Relaxed structures: P42/mnm MgF2(100) on P42/mnm FeF2(001)

3 cells of MgF2(100) on 2 of FeF2(001), with [010] along [100]; the film is strained by +1.7% and +0.7% in the plane and −1.1% along its normal. The learned potential PET-MAD placed the film on the substrate, for up to three pairs of terminations. DFT then relaxed up to 6 Å on each side of the interface, with the rest of the substrate held and the rest of the film rigid, and the same atoms of each slab alone.

The interface (104 F, 28 Fe and 24 Mg atoms), relaxed in r2SCAN+rVV10:
156
Lattice="4.6183 0 0 0 9.2365 0 0 0 53.76" pbc="T T F"
F 3.611 1.003 6.79
F 1.008 3.615 6.791
F 3.611 5.621 6.79
F 1.008 8.233 6.791
Fe 2.311 2.31 7.008
Fe 2.311 6.928 7.008
Fe 0 0.001 8.285
Fe 0 4.619 8.285
F 1.37 1.374 8.483
F 3.249 3.243 8.484
F 1.37 5.992 8.483
F 3.249 7.861 8.484
F 3.713 0.908 9.972
Fe 2.308 2.31 10.047
F 0.909 3.716 9.971
F 3.713 5.527 9.972
Fe 2.308 6.928 10.047
F 0.909 8.334 9.971
Fe 0 0 11.569
F 1.391 1.391 11.569
F 3.227 3.227 11.569
Fe 0 4.618 11.569
F 1.391 6.01 11.569
F 3.227 7.845 11.569
F 3.7 0.918 13.234
Fe 2.309 2.309 13.234
F 0.918 3.7 13.234
F 3.7 5.536 13.234
Fe 2.309 6.927 13.234
F 0.918 8.319 13.234
Fe 0 0 14.9
F 1.391 1.391 14.9
F 3.227 3.227 14.9
Fe 0 4.618 14.9
F 1.391 6.01 14.9
F 3.227 7.845 14.9
F 3.7 0.918 16.565
Fe 2.309 2.309 16.565
F 0.918 3.7 16.565
F 3.7 5.536 16.565
Fe 2.309 6.927 16.565
F 0.918 8.319 16.565
Fe 0 0 18.23
F 1.391 1.391 18.23
F 3.227 3.227 18.23
Fe 0 4.618 18.23
F 1.391 6.01 18.23
F 3.227 7.845 18.23
F 3.7 0.918 19.895
Fe 2.309 2.309 19.895
F 0.918 3.7 19.895
F 3.7 5.536 19.895
Fe 2.309 6.927 19.895
F 0.918 8.319 19.895
Fe 0 0 21.561
F 1.391 1.391 21.561
F 3.227 3.227 21.561
Fe 0 4.618 21.561
F 1.391 6.01 21.561
F 3.227 7.845 21.561
F 3.7 0.918 23.226
Fe 2.309 2.309 23.226
F 0.918 3.7 23.226
F 3.7 5.536 23.226
Fe 2.309 6.927 23.226
F 0.918 8.319 23.226
Fe 0.026 0.042 24.847
Fe 4.599 4.57 24.845
F 1.344 6.013 24.829
F 1.496 1.357 24.941
F 3.13 3.25 24.924
F 3.197 7.91 24.895
F 3.895 1.159 26.447
F 3.582 5.503 26.366
F 0.774 3.578 26.544
Fe 2.242 6.929 26.512
F 0.873 8.374 26.536
Fe 2.271 2.306 26.729
F 1.084 6.075 27.861
Fe 4.07 8.969 27.912
Fe 4.373 4.626 28.047
F 2.472 0.797 28.334
F 2.757 3.578 28.399
F 3.085 7.29 28.442
F 0.649 2.201 29.35
F 0.677 8.372 29.315
F 0.475 5.001 29.801
Mg 1.667 6.753 29.942
Mg 1.627 0.659 30.143
Mg 1.718 3.576 30.236
F 2.719 5.221 30.803
F 2.731 2.082 30.95
F 2.67 8.325 30.86
F 0.39 6.795 31.515
F 0.344 0.58 31.593
F 0.448 3.557 31.739
Mg 4.059 5.199 32.321
Mg 3.99 8.258 32.368
Mg 4.002 2.09 32.462
F 3.025 3.669 33.211
F 3.052 6.707 33.207
F 3.037 0.549 33.254
F 0.746 5.197 33.804
F 0.744 8.257 33.804
F 0.735 2.081 33.867
Mg 1.686 0.56 34.676
Mg 1.686 3.638 34.676
Mg 1.686 6.717 34.676
F 2.603 2.096 35.56
F 2.603 5.175 35.56
F 2.603 8.254 35.56
F 0.291 0.56 36.058
F 0.291 3.639 36.058
F 0.291 6.717 36.058
Mg 3.996 2.101 36.943
Mg 3.996 5.18 36.943
Mg 3.996 8.259 36.943
F 3.079 0.564 37.828
F 3.079 3.643 37.828
F 3.079 6.721 37.828
F 0.773 2.101 38.324
F 0.773 5.18 38.324
F 0.773 8.259 38.324
Mg 1.686 0.56 39.212
Mg 1.686 3.638 39.212
Mg 1.686 6.717 39.212
F 2.603 2.096 40.095
F 2.603 5.175 40.095
F 2.603 8.254 40.095
F 0.291 0.56 40.593
F 0.291 3.639 40.593
F 0.291 6.717 40.593
Mg 3.996 2.101 41.479
Mg 3.996 5.18 41.479
Mg 3.996 8.259 41.479
F 3.076 0.56 42.368
F 3.076 3.639 42.368
F 3.076 6.718 42.368
F 0.76 2.1 42.882
F 0.76 5.178 42.882
F 0.76 8.257 42.882
Mg 1.686 0.56 43.763
Mg 1.686 3.639 43.763
Mg 1.686 6.718 43.763
F 2.628 2.099 44.637
F 2.628 5.178 44.637
F 2.628 8.257 44.637
F 0.384 0.561 45.232
F 0.384 3.64 45.232
F 0.384 6.719 45.232
Mg 3.932 2.099 46.08
Mg 3.932 5.178 46.08
Mg 3.932 8.257 46.08
F 3.337 0.559 47.046
F 3.337 3.638 47.046
F 3.337 6.717 47.046

The strained slab of P42/mnm MgF2(100) alone (48 F and 24 Mg atoms), relaxed in r2SCAN+rVV10:
72
Lattice="4.6183 0 0 0 9.2365 0 0 0 32" pbc="T T F"
F 0.999 2.096 7.05
F 0.999 5.175 7.05
F 0.999 8.254 7.05
Mg 1.605 0.557 7.998
Mg 1.605 3.635 7.998
Mg 1.605 6.714 7.998
F 2.679 2.096 8.844
F 2.679 5.175 8.843
F 2.679 8.254 8.844
F 0.306 0.557 9.444
F 0.306 3.635 9.444
F 0.306 6.714 9.444
Mg 3.981 2.096 10.308
Mg 3.981 5.175 10.308
Mg 3.981 8.254 10.308
F 3.055 0.556 11.192
F 3.054 3.635 11.192
F 3.055 6.714 11.192
F 0.749 2.096 11.71
F 0.75 5.175 11.71
F 0.749 8.254 11.711
Mg 1.669 0.557 12.598
Mg 1.669 3.636 12.598
Mg 1.669 6.715 12.598
F 2.586 2.093 13.482
F 2.586 5.172 13.482
F 2.586 8.251 13.482
F 0.274 0.557 13.98
F 0.274 3.636 13.98
F 0.274 6.715 13.98
Mg 3.978 2.099 14.865
Mg 3.978 5.178 14.865
Mg 3.978 8.256 14.865
F 3.062 0.561 15.751
F 3.062 3.64 15.751
F 3.062 6.719 15.751
F 0.756 2.099 16.246
F 0.756 5.178 16.246
F 0.756 8.257 16.246
Mg 1.669 0.557 17.134
Mg 1.669 3.636 17.134
Mg 1.669 6.715 17.134
F 2.586 2.093 18.017
F 2.586 5.172 18.017
F 2.586 8.251 18.017
F 0.274 0.557 18.516
F 0.274 3.636 18.516
F 0.274 6.715 18.516
Mg 3.978 2.099 19.401
Mg 3.978 5.178 19.401
Mg 3.978 8.256 19.401
F 3.059 0.558 20.29
F 3.059 3.637 20.29
F 3.059 6.716 20.29
F 0.743 2.097 20.804
F 0.743 5.176 20.804
F 0.743 8.255 20.804
Mg 1.669 0.557 21.686
Mg 1.669 3.636 21.686
Mg 1.669 6.715 21.686
F 2.611 2.096 22.56
F 2.611 5.175 22.56
F 2.611 8.254 22.56
F 0.367 0.559 23.154
F 0.367 3.638 23.154
F 0.367 6.716 23.154
Mg 3.914 2.097 24.002
Mg 3.914 5.175 24.002
Mg 3.914 8.254 24.002
F 3.32 0.557 24.968
F 3.32 3.636 24.968
F 3.32 6.714 24.968
